Relaxed structures from a DFT study of gaseous Pd(OAc); name: (acetato)palladium

They can include metastable forms and fragments. An ion may have rearranged or come apart. Learned potentials proposed many of the starting structures.

The neutral form of Pd(OAc) (2 C, 3 H, 2 O and 1 Pd atoms, doublet), relaxed in ωB97X-D3(BJ):
8
pbc="F F F"
Pd -0.676 -2.564 1.218
O 0.69 -0.893 1.019
C -0.107 -0.356 0.194
C 0.251 0.955 -0.451
O -1.195 -0.931 -0.109
H 0.926 1.519 0.191
H -0.651 1.525 -0.668
H 0.762 0.745 -1.394

The cation of Pd(OAc) (2 C, 3 H, 2 O and 1 Pd atoms, charge +1, singlet), relaxed in ωB97X-D3(BJ):
8
pbc="F F F"
Pd -0.658 -2.425 1.154
O 0.669 -0.991 0.969
C -0.102 -0.333 0.178
C 0.253 0.948 -0.446
O -1.214 -0.949 -0.013
H 0.896 1.519 0.224
H -0.653 1.5 -0.701
H 0.809 0.732 -1.365

The anion of Pd(OAc) (2 C, 3 H, 2 O and 1 Pd atoms, charge -1, singlet), relaxed in ωB97X-D3(BJ):
8
pbc="F F F"
Pd -0.688 -0.291 2.49
O -1.501 0.028 0.518
C -0.758 0.116 -0.512
C 0.755 -0.018 -0.267
O -1.151 0.303 -1.673
H 0.954 -0.941 0.284
H 1.084 0.807 0.371
H 1.305 -0.004 -1.211
